Relaxed structures from a DFT study of these cases:
- N on Si's site with added H near the interface of SiO2 on Si(001)
- N on Si's site near the interface of SiO2 on Si(001)

They can include metastable forms and reference structures, such as a clean host or a free molecule. Learned potentials proposed many of the starting structures, and made any amorphous part.

A periodic cell (H7NO86Si165, charge +2), relaxed in r2SCAN:
259
Lattice="12.1738 0 0 0 12.1738 0 -0.3008 0.1299 29.8115" pbc="T T T"
O 0.961 8.337 0.017
O 5.971 6.086 0.108
Si 9.368 11.267 0.097
O 3.812 1.415 0.23
Si 2.459 8.961 0.386
Si 2.26 0.951 0.526
O 10.411 10.091 0.477
Si 4.481 5.569 0.619
Si 11.718 7.686 0.623
Si 7.119 10.59 0.614
Si 5.297 1.948 0.684
Si 11.902 3.933 0.721
Si 7.464 6.632 0.659
Si 9.552 3.298 0.886
O 9.896 0.307 1.021
Si 2.326 11.002 1.691
Si 3.521 7.358 1.832
Si 6.118 0.099 1.923
Si 7.205 8.612 1.925
Si 10.899 9.448 1.923
Si 1.107 2.463 1.953
Si 8.411 4.981 2.035
Si 12.099 5.883 2.001
Si 4.823 3.761 2.076
Si 9.662 1.406 2.212
Si 4.179 11.581 3.142
Si 5.333 8.028 3.235
Si 0.513 10.431 3.156
Si 2.92 3.161 3.307
Si 1.766 6.661 3.257
Si 9.036 9.111 3.333
Si 7.804 0.707 3.432
Si 6.645 4.301 3.414
Si 10.239 5.569 3.392
Si 11.573 1.81 3.452
Si 3.551 1.244 4.567
Si 1.126 8.573 4.553
Si 4.758 9.823 4.633
Si 10.867 3.7 4.715
Si 2.36 4.934 4.729
Si 5.993 6.199 4.652
Si 8.443 10.986 4.683
Si 12.123 12.131 4.722
Si 7.209 2.496 4.799
Si 9.646 7.361 4.768
Si 1.778 0.636 6.009
Si 5.332 1.855 6.027
Si 4.201 5.546 6.039
Si 11.519 7.993 6.02
Si 2.935 9.181 5.972
Si 6.596 10.384 6.02
Si 9.052 3.1 6.104
Si 0.517 4.331 6.054
Si 7.801 6.753 6.074
Si 10.261 11.596 6.054
Si 5.982 0.038 7.39
Si 9.677 1.267 7.432
Si 1.143 2.477 7.375
Si 4.781 3.7 7.39
Si 12.095 6.162 7.402
Si 3.565 7.375 7.381
Si 7.199 8.572 7.43
Si 10.87 9.784 7.413
Si 2.361 10.998 7.375
Si 8.416 4.93 7.452
Si 7.817 0.657 8.739
Si 2.964 3.091 8.733
Si 1.753 6.749 8.747
Si 0.522 10.444 8.73
Si 11.508 1.915 8.778
Si 6.576 4.301 8.798
Si 10.275 5.543 8.77
Si 5.381 7.943 8.787
Si 9.046 9.167 8.778
Si 4.165 11.588 8.757
Si -0.073 0.086 10.119
Si 3.58 1.272 10.094
Si 7.245 2.479 10.124
Si 2.381 4.913 10.101
Si 9.625 7.322 10.147
Si 1.104 8.597 10.051
Si 4.767 9.768 10.131
Si 8.417 11.011 10.105
Si 10.935 3.761 10.175
Si 5.941 6.116 10.199
Si 11.477 8.002 11.434
Si 2.893 9.172 11.435
Si 10.24 11.67 11.438
Si 1.752 0.721 11.468
Si 5.413 1.857 11.455
Si 9.081 3.121 11.473
Si 7.809 6.689 11.524
Si 6.593 10.394 11.47
Si 0.638 4.377 11.554
Si 4.092 5.501 11.601
Si 10.772 9.81 12.742
Si 2.324 11.017 12.741
Si 9.689 1.317 12.83
Si 0.121 6.309 12.847
Si 7.086 8.519 12.798
Si 6.013 12.226 12.838
Si 1.227 2.521 12.918
Si 4.839 3.628 12.884
Si 8.515 4.891 12.915
Si 3.286 7.368 12.899
N 1.595 7.046 13.886
Si 0.477 10.363 14.02
Si 8.931 9.189 14.099
Si 4.168 11.489 14.113
Si 7.858 0.73 14.185
Si 11.519 1.927 14.202
Si 10.475 5.558 14.174
Si 5.241 7.9 14.193
Si 3.122 2.885 14.323
Si 6.639 4.219 14.293
H 1.889 6.225 14.509
Si 1.134 8.419 15.202
Si 9.684 7.385 15.38
Si -0.077 12.181 15.411
Si 5.96 6.119 15.513
Si 8.397 11.038 15.461
Si 10.975 3.74 15.624
Si 4.82 9.755 15.553
Si 3.626 0.969 15.669
Si 7.181 2.375 15.765
Si 2.7 4.591 15.816
Si 7.939 6.591 16.659
Si 11.355 8.328 16.695
Si 2.854 9.157 16.663
Si 10.36 11.346 16.704
Si 6.472 10.915 16.809
Si 1.785 12.114 16.824
Si 8.928 3.564 16.886
Si 5.569 1.024 17.03
Si 0.746 4.164 16.971
O 10.978 9.865 17.035
O 8.31 5.068 17.116
O 2.127 10.54 17.136
Si 4.464 5.369 17.16
O 0.596 5.596 17.716
H 5.201 4.274 17.86
O 7.857 7.623 17.913
O 3.049 8.193 17.978
H 10.135 12.091 17.969
O 0.88 3.039 18.141
O 11.522 7.742 18.197
O 6.907 10.148 18.198
O 1.397 0.499 18.3
O 9.292 3.116 18.412
Si 4.166 7.195 18.642
Si 11.828 6.291 18.825
Si 7.017 8.655 18.832
O 5.51 8.073 18.897
O 10.453 5.463 18.968
Si 1.573 1.911 19.067
Si 4.596 1.327 19.221
O 3.176 2.161 19.211
Si 9.736 4.153 19.595
O 4.313 11.994 19.791
O 3.73 6.712 20.146
O 5.593 2.132 20.207
O 0.47 6.404 20.186
O 7.794 8.777 20.234
O 8.455 4.654 20.417
O 0.791 1.847 20.477
O 10.826 3.398 20.48
H 2.129 10.987 20.605
O 6.098 5.729 20.774
O 7.983 1.447 21.047
O 10.565 0.852 21.125
O 8.702 11.122 21.108
Si 3.461 11.371 21.06
Si 11.542 2.149 21.192
H 2.448 8.001 21.174
Si 4.731 6.346 21.397
Si 6.553 2.031 21.511
Si 7.306 4.933 21.502
Si 8.11 9.683 21.548
Si 9.087 0.419 21.637
Si 0.566 6.965 21.694
O 4.211 10.078 21.674
O 1.762 8.037 21.848
O 6.76 3.525 22.091
O 11.343 7.678 22.06
O 3.366 0.348 22.196
O 5.086 7.691 22.205
O 4.036 5.226 22.32
O 6.72 9.827 22.345
O 9.194 9.021 22.522
O 5.871 1.089 22.649
O 0.769 5.668 22.639
Si 5.236 9.252 22.601
O 11.776 2.615 22.721
O 7.804 5.848 22.742
Si 4.341 1.137 23.211
O 3.889 2.681 23.173
O 9.984 4.565 23.186
Si 10.402 8.241 23.23
O 9.003 0.519 23.252
Si 3.883 4.228 23.586
Si 11.001 3.492 23.843
Si 8.974 5.648 23.845
O 9.764 7.029 24.105
Si 1.07 5.297 24.175
O 11.284 9.162 24.235
O 4.963 9.423 24.196
O 2.466 4.52 24.292
O 11.271 0.225 24.463
Si 9.822 0.927 24.576
O 4.24 0.448 24.68
O 10.077 2.514 24.734
O -0.084 4.294 24.73
O 5.049 4.498 24.686
O 1.111 6.658 25.031
O 1.681 12.003 24.957
O 4.8 7.044 25.134
O 8.39 5.113 25.247
Si 5.423 8.501 25.45
O 7.051 8.493 25.603
Si 0.204 12.161 25.602
Si 11.171 9.388 25.842
Si 3.074 12.281 25.75
O 9.026 0.45 25.88
Si 4.947 5.611 25.858
O 9.577 9.438 26.102
O -0.251 10.759 26.315
Si 1.101 7.379 26.471
O 2.247 8.524 26.494
O 0.297 1.325 26.561
O 11.851 8.142 26.649
Si 8.06 9.268 26.613
O 2.899 1.4 26.725
Si 7.753 5.071 26.72
O 3.296 11.012 26.726
O 3.68 5.249 26.778
O 6.283 5.737 26.751
O 7.438 10.749 26.833
O 4.806 8.972 26.879
O 7.471 3.546 27.166
Si 3.311 9.483 27.235
Si 8.261 12.097 27.174
Si 1.544 1.939 27.437
O 1.737 3.558 27.616
O 1.379 6.219 27.594
O 8.734 5.867 27.749
O 7.254 1.03 27.774
Si 2.467 5.014 27.801
O 8.162 8.472 28.021
Si 7.281 2.521 28.386
O 9.324 11.747 28.35
Si 8.734 7.148 28.768
O 3.007 9.392 28.835
O 1.265 1.231 28.88
H -0.153 4.304 29.13
O 5.888 2.638 29.234
H 6.016 10.5 29.195
O 8.549 2.802 29.35
O 3.143 5.165 29.28
O 10.26 7.418 29.324

A periodic cell (H7NO86Si165, charge +2), relaxed in r2SCAN:
259
Lattice="12.1738 0 0 0 12.1738 0 -0.3008 0.1299 29.8115" pbc="T T T"
O 0.972 8.328 0.011
O 5.981 6.072 0.113
Si 9.366 11.257 0.103
O 3.816 1.39 0.229
Si 2.469 8.95 0.404
Si 2.264 0.928 0.541
O 10.416 10.088 0.477
Si 4.492 5.551 0.641
Si 11.731 7.68 0.631
Si 7.12 10.57 0.624
Si 5.297 1.922 0.703
Si 11.91 3.91 0.735
Si 7.47 6.616 0.673
Si 9.563 3.282 0.894
O 9.884 0.297 1.028
Si 2.327 10.984 1.684
Si 3.522 7.34 1.827
Si 6.119 0.078 1.929
Si 7.21 8.594 1.932
Si 10.907 9.436 1.92
Si 1.113 2.434 1.957
Si 8.415 4.961 2.042
Si 12.101 5.87 1.987
Si 4.826 3.736 2.077
Si 9.662 1.394 2.223
Si 5.33 8.01 3.24
Si 0.515 10.421 3.162
Si 4.178 11.56 3.151
Si 2.919 3.141 3.318
Si 1.765 6.642 3.259
Si 9.041 9.1 3.336
Si 7.805 0.689 3.442
Si 6.644 4.281 3.421
Si 10.246 5.555 3.392
Si 11.578 1.787 3.46
Si 1.122 8.552 4.54
Si 3.544 1.22 4.566
Si 5.991 6.181 4.645
Si 4.757 9.802 4.634
Si 10.866 3.682 4.707
Si 2.359 4.919 4.724
Si 8.443 10.966 4.683
Si 12.123 12.109 4.728
Si 7.2 2.476 4.802
Si 9.648 7.345 4.762
Si 1.776 0.612 6.02
Si 5.325 1.823 6.034
Si 4.197 5.529 6.037
Si 11.518 7.975 6.019
Si 2.928 9.158 5.97
Si 6.599 10.363 6.027
Si 9.051 3.079 6.099
Si 0.515 4.309 6.052
Si 7.797 6.738 6.067
Si 10.26 11.569 6.061
Si 9.668 1.242 7.422
Si 1.136 2.457 7.372
Si 4.771 3.678 7.379
Si 8.407 4.913 7.435
Si 12.091 6.141 7.394
Si 3.561 7.356 7.374
Si 7.211 8.552 7.431
Si 10.87 9.757 7.421
Si 2.352 10.966 7.38
Si 5.973 12.177 7.4
Si 7.812 0.635 8.741
Si 2.958 3.068 8.733
Si 1.747 6.731 8.743
Si 0.52 10.404 8.748
Si 11.498 1.884 8.771
Si 6.567 4.284 8.782
Si 10.26 5.529 8.758
Si 5.378 7.934 8.774
Si 9.054 9.137 8.8
Si 4.151 11.547 8.775
Si -0.089 0.055 10.115
Si 3.565 1.242 10.094
Si 7.224 2.463 10.109
Si 10.898 3.734 10.144
Si 2.376 4.896 10.09
Si 1.104 8.557 10.08
Si 8.414 10.989 10.108
Si 5.949 6.114 10.17
Si 9.645 7.287 10.177
Si 4.758 9.724 10.154
Si 10.238 11.631 11.449
Si 1.737 0.666 11.464
Si 5.396 1.846 11.451
Si 9.05 3.105 11.462
Si 0.613 4.319 11.502
Si 7.794 6.683 11.527
Si 11.516 7.921 11.5
Si 2.889 9.091 11.49
Si 6.58 10.392 11.474
Si 4.107 5.491 11.569
Si 2.332 10.97 12.749
Si 6.005 0.057 12.84
Si 9.661 1.298 12.812
Si 7.092 8.532 12.799
Si 10.773 9.757 12.753
Si 1.188 2.488 12.87
Si 4.828 3.643 12.851
Si 8.473 4.874 12.907
Si 0.151 6.159 12.914
Si 3.295 7.265 12.973
Si 0.5 10.272 14.018
N 1.67 6.686 14.122
Si 8.926 9.179 14.125
Si 4.114 11.633 14.125
Si 7.843 0.734 14.192
Si 11.487 1.908 14.169
Si 3.016 3.12 14.248
Si 10.434 5.504 14.17
Si 5.244 7.935 14.21
Si 6.595 4.238 14.298
Si 0.991 8.167 15.147
Si 2.305 5.184 15.318
Si 9.654 7.341 15.381
Si -0.096 12.151 15.354
Si 5.937 6.153 15.536
Si 4.894 9.882 15.509
Si 8.417 11.054 15.482
Si 10.88 3.689 15.629
Si 3.572 1.174 15.655
Si 7.143 2.39 15.76
H 2.352 8.411 15.915
Si 1.742 0.104 16.748
Si 7.915 6.583 16.686
Si 10.39 11.334 16.702
Si 0.652 4.335 16.811
Si 11.283 8.27 16.757
Si 6.506 10.98 16.835
Si 8.86 3.55 16.908
Si 4.082 5.716 16.881
Si 3.138 9.486 16.947
Si 5.534 1.075 17.027
O 11.032 9.845 16.967
O 2.105 10.685 17.085
O 8.252 5.057 17.159
H 4.187 4.347 17.473
O 0.468 5.677 17.695
O 1.22 3.21 17.846
O 7.915 7.677 17.892
H 10.205 12.04 17.995
O 1.34 0.653 18.223
O 6.855 10.159 18.219
O 11.43 7.787 18.294
O 3.135 8.551 18.259
O 9.24 3.105 18.431
Si 4.141 7.303 18.688
Si 7.055 8.667 18.838
Si 1.618 2.075 18.945
Si 11.729 6.308 18.87
O 5.584 7.995 18.91
O 10.352 5.489 18.96
Si 4.608 1.338 19.233
O 3.212 2.199 19.221
Si 9.644 4.177 19.598
O 4.29 11.998 19.772
O 3.712 6.716 20.142
O 5.625 2.11 20.216
O 0.407 6.35 20.209
O 7.846 8.799 20.226
O 0.746 2.094 20.3
O 8.361 4.673 20.401
O 10.738 3.474 20.506
H 2.113 11.019 20.614
O 6.048 5.717 20.806
O 10.605 0.902 21.079
O 8.015 1.468 21.066
Si 11.535 2.239 21.141
O 8.745 11.142 21.083
Si 3.451 11.395 21.066
H 2.412 8.001 21.153
Si 4.698 6.359 21.422
Si 6.572 2.02 21.533
Si 7.259 4.933 21.536
Si 8.133 9.715 21.545
Si 9.137 0.439 21.621
Si 0.531 6.963 21.704
O 4.2 10.101 21.675
O 1.694 8.078 21.786
O 6.744 3.515 22.122
O 11.303 7.66 22.069
O 3.372 0.38 22.189
O 5.065 7.721 22.187
O 3.983 5.256 22.345
O 6.716 9.858 22.293
O 9.19 9.054 22.545
Si 5.239 9.279 22.596
O 5.885 1.068 22.655
O 11.804 2.667 22.674
O 0.794 5.689 22.657
O 7.779 5.848 22.762
O 9.061 0.498 23.234
Si 4.356 1.143 23.222
O 3.925 2.693 23.168
O 9.974 4.581 23.18
Si 10.384 8.246 23.252
Si 3.875 4.233 23.604
Si 11.006 3.508 23.819
Si 8.958 5.647 23.862
O 9.73 7.039 24.117
Si 1.076 5.3 24.196
O 11.293 9.15 24.244
O 4.995 9.442 24.191
O 2.451 4.483 24.306
O 11.314 0.231 24.456
Si 9.859 0.917 24.571
O 4.251 0.449 24.683
O 10.094 2.509 24.694
O -0.097 4.31 24.724
O 5.047 4.521 24.685
O 1.708 11.992 24.966
O 1.137 6.657 25.051
O 4.811 7.061 25.118
O 8.387 5.095 25.258
Si 5.442 8.512 25.452
O 7.069 8.499 25.599
Si 0.231 12.16 25.611
Si 3.094 12.277 25.768
O 9.062 0.441 25.871
Si 4.949 5.635 25.861
Si 11.186 9.384 25.856
O 9.592 9.43 26.11
O -0.238 10.759 26.314
Si 1.121 7.379 26.496
O 2.266 8.524 26.505
O 0.321 1.325 26.562
Si 8.074 9.269 26.623
O 2.918 1.399 26.734
Si 7.751 5.078 26.738
O 6.287 5.762 26.745
O 11.869 8.14 26.656
O 3.32 11.008 26.737
O 3.677 5.273 26.77
O 7.457 10.755 26.818
O 4.825 8.974 26.879
O 7.451 3.562 27.191
Si 8.281 12.101 27.17
Si 3.33 9.48 27.257
Si 1.563 1.936 27.454
O 1.755 3.557 27.612
O 1.388 6.216 27.613
O 7.272 1.041 27.743
O 8.739 5.88 27.748
Si 2.481 5.013 27.815
O 8.163 8.474 28.028
Si 7.283 2.516 28.4
O 9.328 11.745 28.355
Si 8.741 7.152 28.783
O 3.026 9.381 28.849
O 1.274 1.223 28.886
H -0.155 4.277 29.141
O 5.895 2.606 29.249
H 6.019 10.482 29.202
O 3.168 5.148 29.282
O 10.269 7.422 29.324
O 8.56 2.792 29.351

A periodic cell (H7NO86Si165, charge +2), relaxed in r2SCAN:
259
Lattice="12.1738 0 0 0 12.1738 0 -0.3008 0.1299 29.8115" pbc="T T T"
O 0.98 8.308 0.019
O 5.986 6.052 0.114
Si 9.381 11.235 0.091
O 3.834 1.373 0.241
Si 2.477 8.936 0.387
Si 2.28 0.919 0.53
O 10.425 10.063 0.481
Si 4.492 5.54 0.622
Si 11.735 7.657 0.624
Si 7.133 10.554 0.616
Si 5.319 1.908 0.698
Si 11.918 3.896 0.735
Si 7.477 6.604 0.664
Si 9.566 3.265 0.893
O 9.899 0.279 1.015
Si 2.34 10.967 1.7
Si 3.533 7.326 1.838
Si 6.134 0.056 1.935
Si 7.214 8.577 1.934
Si 10.91 9.415 1.926
Si 1.123 2.421 1.965
Si 8.422 4.947 2.04
Si 12.109 5.851 2.006
Si 4.832 3.724 2.079
Si 9.673 1.368 2.216
Si 5.342 7.99 3.248
Si 0.526 10.388 3.163
Si 4.195 11.536 3.155
Si 2.935 3.117 3.321
Si 1.776 6.623 3.264
Si 9.047 9.069 3.338
Si 7.822 0.662 3.443
Si 6.653 4.263 3.422
Si 10.25 5.531 3.398
Si 11.588 1.759 3.457
Si 3.566 1.192 4.582
Si 1.135 8.528 4.566
Si 10.881 3.653 4.714
Si 2.368 4.891 4.738
Si 6 6.156 4.664
Si 4.77 9.777 4.655
Si 8.455 10.937 4.693
Si -0.04 12.08 4.732
Si 7.217 2.45 4.806
Si 9.653 7.32 4.779
Si 1.788 0.576 6.023
Si 5.346 1.796 6.045
Si 11.525 7.947 6.034
Si 2.942 9.131 5.99
Si 6.615 10.338 6.043
Si 9.068 3.052 6.102
Si 0.522 4.284 6.062
Si 4.206 5.498 6.053
Si 7.805 6.715 6.086
Si 10.273 11.535 6.066
Si 9.677 1.207 7.426
Si 1.143 2.418 7.373
Si 4.788 3.641 7.398
Si 8.435 4.885 7.444
Si -0.074 6.113 7.414
Si 3.574 7.323 7.4
Si 10.882 9.729 7.441
Si 2.366 10.937 7.404
Si 5.988 12.154 7.426
Si 7.223 8.532 7.462
Si 2.961 3.021 8.732
Si 7.829 0.613 8.763
Si 11.5 1.844 8.77
Si 6.603 4.245 8.779
Si 10.274 5.51 8.784
Si 1.756 6.697 8.764
Si 5.39 7.912 8.8
Si 9.072 9.113 8.831
Si 0.53 10.375 8.768
Si 4.164 11.515 8.799
Si 3.557 1.205 10.117
Si 7.251 2.442 10.141
Si 10.908 3.687 10.139
Si 2.384 4.84 10.093
Si 1.118 8.526 10.1
Si 8.425 10.97 10.138
Si -0.086 12.198 10.131
Si 6.007 6.074 10.156
Si 9.683 7.275 10.22
Si 4.749 9.691 10.2
Si 5.399 1.809 11.448
Si 1.734 0.597 11.499
Si 9.078 3.1 11.5
Si 0.61 4.228 11.491
Si 4.181 5.415 11.499
Si 2.881 9.035 11.543
Si 6.589 10.366 11.499
Si 10.249 11.608 11.482
Si 7.823 6.664 11.551
Si 11.564 7.888 11.555
Si 9.682 1.289 12.848
Si 4.865 3.608 12.847
Si 7.099 8.506 12.829
Si 10.796 9.743 12.798
Si 2.28 10.908 12.823
Si 5.971 12.202 12.848
Si 1.188 2.423 12.901
Si 0.223 6.059 12.899
Si 3.38 7.127 12.899
Si 8.543 4.89 12.959
N 1.898 6.35 13.898
Si 7.805 0.753 14.161
Si 3.053 3.047 14.238
Si 5.231 7.926 14.203
Si 8.937 9.179 14.152
Si 0.415 10.364 14.165
Si 4.087 11.572 14.153
Si 11.478 1.926 14.255
Si 6.625 4.237 14.296
Si 10.495 5.585 14.252
H 1.573 7.171 14.533
Si 2.399 5.067 15.29
Si 8.315 11.067 15.427
Si 5.973 6.162 15.51
Si 9.765 7.452 15.5
Si 11.994 12.176 15.49
Si 3.558 1.16 15.633
Si 4.681 9.785 15.566
Si 10.909 3.74 15.674
Si 0.882 8.716 15.738
Si 7.142 2.388 15.761
Si 7.951 6.607 16.674
Si 1.731 0.192 16.822
Si 0.673 4.484 16.838
Si 6.384 10.928 16.772
Si 10.149 11.521 16.797
Si 8.867 3.56 16.911
Si 4.132 5.715 16.871
Si 2.751 9.447 16.918
Si 5.509 1.062 17.001
O 8.251 5.067 17.13
Si 11.147 8.646 17.068
O 2.35 10.958 17.392
H 4.295 4.369 17.503
O 10.476 10.068 17.487
O 0.391 5.92 17.55
H 9.847 0.342 17.858
O 7.857 7.655 17.912
O 1.254 3.526 18.031
O 1.198 0.935 18.161
O 6.849 10.174 18.161
O 3.023 8.534 18.257
O 9.208 3.118 18.446
O 11.276 7.911 18.513
Si 4.085 7.355 18.649
Si 11.694 6.391 18.841
Si 7.008 8.694 18.813
O 10.382 5.465 18.901
O 5.52 8.065 18.896
Si 1.613 2.255 18.985
Si 4.608 1.371 19.213
O 3.218 2.242 19.221
Si 9.646 4.199 19.589
O 4.312 12.048 19.795
O 3.701 6.722 20.11
O 5.646 2.15 20.175
O 0.411 6.307 20.163
O 7.797 8.845 20.204
O 0.775 2.193 20.365
O 8.38 4.745 20.393
O 10.71 3.496 20.534
H 2.124 11.039 20.596
O 6.047 5.746 20.786
O 8.027 1.492 21.049
O 10.624 0.925 21.082
H 2.383 8.001 21.07
O 8.749 11.167 21.098
Si 3.457 11.42 21.056
Si 11.536 2.277 21.159
Si 4.687 6.382 21.384
Si 6.579 2.047 21.498
Si 7.259 4.966 21.513
Si 8.127 9.733 21.524
Si 9.149 0.468 21.612
Si 0.534 6.933 21.653
O 1.693 8.051 21.739
O 4.213 10.133 21.676
O 11.305 7.621 22.043
O 6.755 3.54 22.093
O 3.356 0.388 22.2
O 5.055 7.738 22.169
O 3.988 5.277 22.326
O 6.73 9.864 22.317
O 9.201 9.044 22.493
O 5.885 1.093 22.619
O 0.802 5.672 22.627
Si 5.243 9.291 22.583
O 11.786 2.68 22.705
O 7.764 5.867 22.76
O 3.928 2.709 23.15
O 9.068 0.552 23.228
Si 4.361 1.159 23.2
O 9.96 4.586 23.194
Si 10.387 8.236 23.208
Si 3.881 4.25 23.576
Si 11 3.529 23.842
Si 8.945 5.664 23.851
O 9.724 7.053 24.104
Si 1.085 5.308 24.168
O 11.292 9.146 24.205
O 4.994 9.441 24.186
O 2.46 4.492 24.294
O 11.32 0.246 24.445
Si 9.869 0.941 24.568
O 4.268 0.472 24.673
O 10.109 2.528 24.742
O -0.095 4.343 24.73
O 5.052 4.527 24.668
O 1.162 6.672 25.016
O 1.72 12.002 24.953
O 4.808 7.061 25.128
O 8.378 5.112 25.254
Si 5.444 8.513 25.441
O 7.07 8.488 25.598
Si 0.239 12.157 25.59
Si 3.109 0.114 25.748
Si 4.951 5.628 25.85
Si 11.191 9.378 25.814
O 9.075 0.434 25.865
O 9.6 9.426 26.091
O -0.229 10.749 26.28
Si 1.129 7.381 26.462
O 2.269 8.531 26.499
O 0.327 1.311 26.564
O 11.873 8.136 26.624
Si 8.085 9.258 26.606
O 2.928 1.403 26.728
Si 7.747 5.07 26.728
O 3.326 11.018 26.727
O 3.685 5.254 26.766
O 6.281 5.745 26.753
O 7.468 10.743 26.816
O 4.831 8.981 26.874
O 7.46 3.548 27.181
Si 3.336 9.488 27.238
Si 8.3 12.086 27.158
Si 1.569 1.93 27.44
O 1.75 3.551 27.615
O 1.391 6.216 27.585
O 7.293 1.023 27.751
Si 2.478 5.01 27.795
O 8.737 5.858 27.752
O 8.185 8.465 28.017
O 9.346 11.721 28.346
Si 7.301 2.503 28.388
Si 8.746 7.138 28.77
O 3.027 9.384 28.839
O 1.292 1.219 28.882
H -0.138 4.262 29.144
O 5.914 2.59 29.248
H 6.025 10.463 29.199
O 8.574 2.784 29.345
O 3.158 5.152 29.273
O 10.275 7.395 29.325
